Relaxed structures: R32 Ni3Se2(01-12) on P21/c SrBiO3(010)

2 cells of Ni3Se2(01-12) on 1 of SrBiO3(010), with [2-1-10] along [100]; the film is strained by +1.2% and −0.4% in the plane and −0.3% along its normal. The learned potential PET-MAD placed the film on the substrate, for up to three pairs of terminations. DFT then relaxed up to 6 Å on each side of the interface, with the rest of the substrate held and the rest of the film rigid, and the same atoms of each slab alone.

The strained slab of R32 Ni3Se2(01-12) alone (24 Ni and 16 Se atoms), relaxed in r2SCAN+rVV10:
40
Lattice="5.9366 0 0 0 8.4787 0 0 0 25.6" pbc="T T F"
Se 0.804 2.269 6.931
Se 0.804 6.508 6.931
Ni 0.262 0.15 7.711
Ni 0.262 4.39 7.711
Ni 2.166 3.127 8.56
Ni 2.166 7.367 8.56
Ni 5.886 2.205 9.118
Ni 5.886 6.445 9.118
Se 3.686 2.054 9.79
Se 3.686 6.294 9.79
Se 0.674 0.097 9.96
Se 0.674 4.336 9.96
Ni 2.926 4.229 10.615
Ni 2.926 8.468 10.615
Ni 5.129 3.18 11.324
Ni 5.129 7.419 11.324
Ni 2.939 2.119 12.045
Ni 2.939 6.359 12.045
Se 3.667 0.016 12.844
Se 0.697 2.061 12.752
Se 3.667 4.255 12.844
Se 0.697 6.3 12.752
Ni 5.907 4.204 13.549
Ni 5.907 8.444 13.549
Ni 2.168 3.134 14.274
Ni 2.168 7.374 14.274
Ni 5.894 2.096 14.992
Ni 5.894 6.335 14.992
Se 3.651 1.978 15.662
Se 3.652 6.218 15.662
Se 0.706 0.019 15.799
Se 0.706 4.258 15.799
Ni 2.873 4.101 16.496
Ni 2.873 8.34 16.496
Ni 5.113 3.233 17.046
Ni 5.113 7.472 17.046
Ni 3.273 1.885 17.901
Ni 3.273 6.124 17.901
Se 3.717 4.009 18.711
Se 3.717 8.248 18.711

The interface (16 Bi, 24 Ni, 48 O, 16 Se and 16 Sr atoms), relaxed in r2SCAN+rVV10:
120
Lattice="5.9366 0 0 0 8.4787 0 0 0 50.4" pbc="T T F"
O 4.599 4.269 6.749
O 1.898 3.98 7.038
Sr 3.134 6.045 7.536
Bi 0.159 0.109 7.983
Bi 0.197 4.249 8.029
Sr 3.337 2.408 8.085
O 0.584 6.333 8.228
O 4.066 8.331 8.286
O 5.718 2.246 8.557
O 4.115 4.814 9.394
O 0.832 0.131 9.989
O 1.094 4.112 10.015
O 3.363 2.263 10.69
Sr 5.891 6.328 10.748
Bi 2.847 0.009 11.015
Bi 2.949 4.298 11.045
Sr 5.91 2.176 11.191
O 2.368 6.308 11.373
O 4.687 4.677 12.183
O 4.83 7.989 12.318
O 1.862 3.75 12.769
O 1.718 0.437 12.903
O 5.32 2.019 13.818
Sr 3.046 6.366 13.763
Bi 0 0 14.073
Bi 0 4.239 14.073
O 0.617 6.46 14.329
Sr 2.891 2.113 14.383
O 4.218 8.042 15.244
O 4.075 4.729 15.378
O 1.107 0.489 15.829
O 1.25 3.802 15.963
Sr 5.859 6.352 16.824
O 3.585 2.22 16.878
Bi 2.968 0 17.134
Bi 2.968 4.239 17.134
Sr 0.078 2.127 17.444
O 2.352 6.259 17.389
O 4.687 4.677 18.304
O 4.83 7.989 18.438
O 1.862 3.75 18.889
O 1.718 0.437 19.024
O 5.32 2.019 19.939
Sr 3.046 6.366 19.884
Bi 0 0 20.194
Bi 0 4.239 20.194
O 0.617 6.46 20.449
Sr 2.891 2.113 20.504
O 4.218 8.042 21.364
O 4.075 4.729 21.499
O 1.107 0.489 21.95
O 1.25 3.802 22.084
Sr 5.859 6.352 22.944
O 3.585 2.22 22.999
Bi 2.968 0 23.254
Bi 2.968 4.239 23.254
O 2.352 6.259 23.51
Sr 0.078 2.127 23.564
O 4.687 4.677 24.425
O 4.83 7.989 24.559
O 1.862 3.75 25.01
O 1.718 0.437 25.144
O 5.353 2.011 26.152
Bi 5.936 4.243 26.244
Sr 3.004 6.37 26.24
Bi 5.936 8.468 26.272
O 0.503 6.446 26.455
Sr 2.889 2.091 26.628
O 4.253 8.134 27.579
O 4.238 4.581 27.74
O 1.244 0.431 27.949
O 1.238 3.888 28.249
Sr 5.928 6.313 28.891
O 2.426 6.373 28.863
O 3.422 2.112 29.024
Sr 5.806 2.055 29.136
Bi 2.928 4.307 29.422
Bi 2.91 8.471 29.44
O 5.145 8.187 30.255
O 1.056 1.29 31.168
Se 0.3 4.545 31.789
Se 0.015 8.436 31.865
Ni 0.947 6.608 32.639
Ni 0.95 2.412 32.673
Ni 4.961 1.152 33.462
Ni 4.898 5.413 33.475
Ni 1.17 4.492 34.05
Ni 1.198 0.24 34.083
Se 3.389 0.111 34.689
Se 3.384 4.336 34.702
Se 0.474 2.395 34.905
Se 0.472 6.617 34.906
Ni 4.161 2.263 35.522
Ni 4.156 6.52 35.526
Ni 1.984 1.243 36.273
Ni 1.969 5.469 36.252
Ni 4.155 0.173 36.971
Ni 4.155 4.418 36.956
Se 0.467 0.118 37.68
Se 0.467 4.357 37.68
Se 3.434 2.312 37.772
Se 3.434 6.552 37.772
Ni 1.194 2.261 38.477
Ni 1.194 6.501 38.477
Ni 4.933 1.192 39.203
Ni 4.932 5.431 39.203
Ni 1.207 0.153 39.921
Ni 1.207 4.392 39.921
Se 3.449 0.035 40.59
Se 3.449 4.275 40.59
Se 0.458 2.315 40.727
Se 0.458 6.555 40.727
Ni 4.227 2.158 41.425
Ni 4.227 6.397 41.425
Ni 1.988 1.29 41.974
Ni 1.988 5.529 41.974
Ni 3.828 4.181 42.83
Ni 3.828 8.42 42.83
Se 3.384 2.066 43.64
Se 3.384 6.305 43.64
